Relaxed crystal structures

Sr7FeTa4V4O24 (P1), relaxed in r2SCAN+U:
{"group": "P1", "cell": {"a": 7.955, "b": 7.989, "c": 7.858, "alpha": 90.01, "beta": 89.9, "gamma": 90.01}, "sites": [["Fe", "1a", 0.2488, 0.2505, 0.117], ["Sr", "1a", 0.2457, 0.2492, 0.7162], ["Sr", "1a", 0.7483, 0.2506, 0.2539], ["Sr", "1a", 0.255, 0.7499, 0.2567], ["Sr", "1a", 0.7568, 0.75, 0.2678], ["Sr", "1a", 0.7445, 0.2503, 0.743], ["Sr", "1a", 0.2512, 0.7496, 0.7414], ["Sr", "1a", 0.7536, 0.75, 0.7465], ["Ta", "1a", -0.0055, -0.0048, 0.0029], ["Ta", "1a", 0.5051, 0.5059, 0.0027], ["Ta", "1a", 0.4977, 0.0023, 0.498], ["Ta", "1a", 0.0031, 0.4969, 0.4971], ["V", "1a", 0.5, 0.0005, 0.0018], ["V", "1a", -0.0005, 0.5002, 0.0011], ["V", "1a", -0.0001, 0.0006, 0.4991], ["V", "1a", 0.5006, 0.4995, 0.5001], ["O", "1a", 0.2446, 0.0075, 0.0413], ["O", "1a", 0.2547, 0.4927, 0.0405], ["O", "1a", 1.0086, 0.2506, 0.0012], ["O", "1a", 0.4959, 0.2497, 0.0295], ["O", "1a", 0.754, 1.005, 0.9723], ["O", "1a", 0.002, 0.7502, 1.0082], ["O", "1a", 0.7454, 0.4959, 0.9728], ["O", "1a", 0.4937, 0.7498, 0.9813], ["O", "1a", 0.75, -0.0091, 0.5291], ["O", "1a", 0.516, 0.2451, 0.4915], ["O", "1a", 0.2504, 0.9997, 0.484], ["O", "1a", 0.4949, 0.7543, 0.5218], ["O", "1a", 0.25, 0.499, 0.4837], ["O", "1a", 1.0053, 0.7455, 0.4946], ["O", "1a", 0.75, 0.5089, 0.5284], ["O", "1a", -0.0147, 0.2545, 0.5142], ["O", "1a", 0.9643, 1.0017, 0.2518], ["O", "1a", 0.0274, -0.007, 0.7541], ["O", "1a", 0.5316, 0.5242, 0.2514], ["O", "1a", 0.4731, 0.4804, 0.755], ["O", "1a", 0.5295, 0.9765, 0.2518], ["O", "1a", 0.4736, 0.0187, 0.7541], ["O", "1a", 0.9677, 0.4976, 0.251], ["O", "1a", 0.0263, 0.5075, 0.753]]}

Sr7CuTa4V4O24 (P1), relaxed in r2SCAN+U:
{"group": "P1", "cell": {"a": 7.92, "b": 7.92, "c": 7.88, "alpha": 89.97, "beta": 90, "gamma": 90.06}, "sites": [["Cu", "1a", 0.2536, 0.25, 0.1261], ["Sr", "1a", 0.2502, 0.2486, 0.7287], ["Sr", "1a", 0.7475, 0.249, 0.2555], ["Sr", "1a", 0.2535, 0.7527, 0.2462], ["Sr", "1a", 0.7503, 0.7512, 0.2495], ["Sr", "1a", 0.7469, 0.2487, 0.7465], ["Sr", "1a", 0.252, 0.7517, 0.7423], ["Sr", "1a", 0.7492, 0.7518, 0.7397], ["Ta", "1a", -0.0024, 0.0031, 0.0037], ["Ta", "1a", 0.5026, 0.4984, 0.0035], ["Ta", "1a", 0.4962, 0.0035, 0.4949], ["Ta", "1a", 0.0029, 0.4968, 0.488], ["V", "1a", 0.5024, -0.0014, -0.0009], ["V", "1a", -0.0013, 0.5022, -0.0078], ["V", "1a", -0.0004, 0, 0.4998], ["V", "1a", 0.4993, 0.4999, 0.5], ["O", "1a", 0.2466, 0.0256, 0.0304], ["O", "1a", 0.2462, 0.4747, 0.0302], ["O", "1a", 0.9617, 0.2524, 0.9927], ["O", "1a", 0.5394, 0.2498, 0.0008], ["O", "1a", 0.7563, 0.9682, 0.9785], ["O", "1a", 0.031, 0.7491, 0.0038], ["O", "1a", 0.7507, 0.5321, 0.9792], ["O", "1a", 0.4702, 0.7489, 0.9947], ["O", "1a", 0.7492, 0.0068, 0.5222], ["O", "1a", 0.4998, 0.2501, 0.5002], ["O", "1a", 0.25, 0.9863, 0.4875], ["O", "1a", 0.5085, 0.7505, 0.5075], ["O", "1a", 0.2491, 0.5135, 0.4896], ["O", "1a", 0.9901, 0.7442, 0.5018], ["O", "1a", 0.7506, 0.494, 0.5213], ["O", "1a", -0.0001, 0.2551, 0.5102], ["O", "1a", 0.9712, -0.0041, 0.2523], ["O", "1a", 0.0232, 0.9985, 0.7519], ["O", "1a", 0.5275, 0.5119, 0.247], ["O", "1a", 0.4763, 0.4931, 0.7562], ["O", "1a", 0.5267, 0.9886, 0.2498], ["O", "1a", 0.4792, 0.0055, 0.7502], ["O", "1a", 0.9735, 0.5029, 0.2437], ["O", "1a", 0.0198, 0.5013, 0.7608]]}

LiSr7Ta4V4O24 (P1), relaxed in r2SCAN+U:
{"group": "P1", "cell": {"a": 7.853, "b": 7.888, "c": 7.934, "alpha": 89.96, "beta": 90.02, "gamma": 89.87}, "sites": [["Li", "1a", 0.2931, 0.2443, 0.1532], ["Sr", "1a", 0.2484, 0.249, 0.7448], ["Sr", "1a", 0.7525, 0.2486, 0.2555], ["Sr", "1a", 0.2535, 0.7521, 0.2479], ["Sr", "1a", 0.7527, 0.7508, 0.251], ["Sr", "1a", 0.7469, 0.2472, 0.7524], ["Sr", "1a", 0.2494, 0.752, 0.7433], ["Sr", "1a", 0.752, 0.7517, 0.7451], ["Ta", "1a", 0.0016, 0.0026, 0.0042], ["Ta", "1a", 0.499, 0.5, 0.0015], ["Ta", "1a", 0.4952, 0.0046, 0.4952], ["Ta", "1a", 0.0087, 0.4958, 0.4972], ["V", "1a", 0.5007, -0.001, -0.0011], ["V", "1a", 0.0004, 0.4987, 0.0021], ["V", "1a", -0.001, 0, 0.4996], ["V", "1a", 0.505, 0.4999, 0.4981], ["O", "1a", 0.2498, 0.0389, 0.0157], ["O", "1a", 0.2501, 0.4589, 0.0185], ["O", "1a", 0.9627, 0.249, 0.997], ["O", "1a", 0.5321, 0.2539, 0.015], ["O", "1a", 0.7504, 0.9666, 0.9883], ["O", "1a", 0.0352, 0.7503, 0.0028], ["O", "1a", 0.7493, 0.5318, 0.9867], ["O", "1a", 0.4619, 0.7444, 0.9883], ["O", "1a", 0.7447, 0.0167, 0.5127], ["O", "1a", 0.4851, 0.2529, 0.4891], ["O", "1a", 0.2516, 0.9754, 0.4955], ["O", "1a", 0.5172, 0.7483, 0.5131], ["O", "1a", 0.2571, 0.5209, 0.4923], ["O", "1a", 0.9806, 0.7488, 0.5027], ["O", "1a", 0.7397, 0.4838, 0.5147], ["O", "1a", 0.008, 0.2491, 0.5079], ["O", "1a", 0.9811, -0.0057, 0.2509], ["O", "1a", 0.0114, 0.9976, 0.7529], ["O", "1a", 0.5164, 0.5181, 0.253], ["O", "1a", 0.4861, 0.4857, 0.7497], ["O", "1a", 0.5128, 0.9837, 0.249], ["O", "1a", 0.488, 0.0131, 0.7509], ["O", "1a", 0.9782, 0.5041, 0.2571], ["O", "1a", 0.0128, 0.5013, 0.7452]]}

Sr7CrTa4V4O24 (P1), relaxed in r2SCAN+U:
{"group": "P1", "cell": {"a": 7.884, "b": 7.904, "c": 7.928, "alpha": 90.15, "beta": 90.33, "gamma": 90.17}, "sites": [["Cr", "1a", 0.3228, 0.2928, 0.2233], ["Sr", "1a", 0.2439, 0.251, 0.7518], ["Sr", "1a", 0.7577, 0.2446, 0.2611], ["Sr", "1a", 0.2543, 0.7521, 0.2461], ["Sr", "1a", 0.7536, 0.7499, 0.2539], ["Sr", "1a", 0.7526, 0.247, 0.7606], ["Sr", "1a", 0.2448, 0.7534, 0.7411], ["Sr", "1a", 0.7572, 0.7556, 0.7491], ["Ta", "1a", 0.006, 0.0067, 0.012], ["Ta", "1a", 0.5063, 0.5042, -0.0074], ["Ta", "1a", 0.4949, -0.0015, 0.498], ["Ta", "1a", 0.0004, 0.4966, 0.5005], ["V", "1a", 0.5026, 0.0043, 0.0027], ["V", "1a", 0.0028, 0.5002, 0.006], ["V", "1a", 0.0012, 0.0009, 0.5045], ["V", "1a", 0.4964, 0.4986, 0.4982], ["O", "1a", 0.2541, 0.0559, 0.0455], ["O", "1a", 0.2572, 0.4442, 0.0255], ["O", "1a", 0.9602, 0.2527, 0.0032], ["O", "1a", 0.548, 0.2577, 0.0189], ["O", "1a", 0.7522, 0.9683, 0.9838], ["O", "1a", 0.0436, 0.7539, 0.0032], ["O", "1a", 0.7471, 0.5438, 0.9923], ["O", "1a", 0.4574, 0.7456, 0.9818], ["O", "1a", 0.7449, 0.0302, 0.524], ["O", "1a", 0.4525, 0.2427, 0.4513], ["O", "1a", 0.2471, 0.9627, 0.4917], ["O", "1a", 0.5248, 0.7541, 0.5226], ["O", "1a", 0.2468, 0.531, 0.4971], ["O", "1a", 0.9685, 0.7491, 0.5102], ["O", "1a", 0.746, 0.4699, 0.5104], ["O", "1a", 0.0182, 0.2503, 0.506], ["O", "1a", 0.9709, 0.9914, 0.2521], ["O", "1a", 0.025, 0.0037, 0.7634], ["O", "1a", 0.4973, 0.5134, 0.2507], ["O", "1a", 0.4864, 0.4766, 0.7492], ["O", "1a", 0.5236, 0.9715, 0.2517], ["O", "1a", 0.4795, 0.0293, 0.7508], ["O", "1a", 0.9849, 0.5088, 0.2544], ["O", "1a", 0.0112, 0.5002, 0.7544]]}

Sr7CrTa4V4O24 (P-42m), relaxed in r2SCAN+U:
{"group": "P-42m", "cell": {"a": 7.84, "c": 7.991}, "sites": [["Sr", "1a", 0, 0, 0], ["Sr", "1b", 0.5, 0.5, 0.5], ["Sr", "1c", 0, 0, 0.5], ["Sr", "2e", 0.5, 0, 0], ["Sr", "2f", 0.5, 0, 0.5], ["Cr", "1d", 0.5, 0.5, 0], ["Ta", "4n", 0.254, 0.254, 0.2494], ["V", "4n", 0.2528, 0.2528, 0.7524], ["O", "4n", 0.223, 0.223, 0.4931], ["O", "4n", 0.3042, 0.3042, 0.0061], ["O", "8o", 0.0021, 0.2509, 0.2121], ["O", "8o", 0.2434, 0.4985, 0.7138]]}
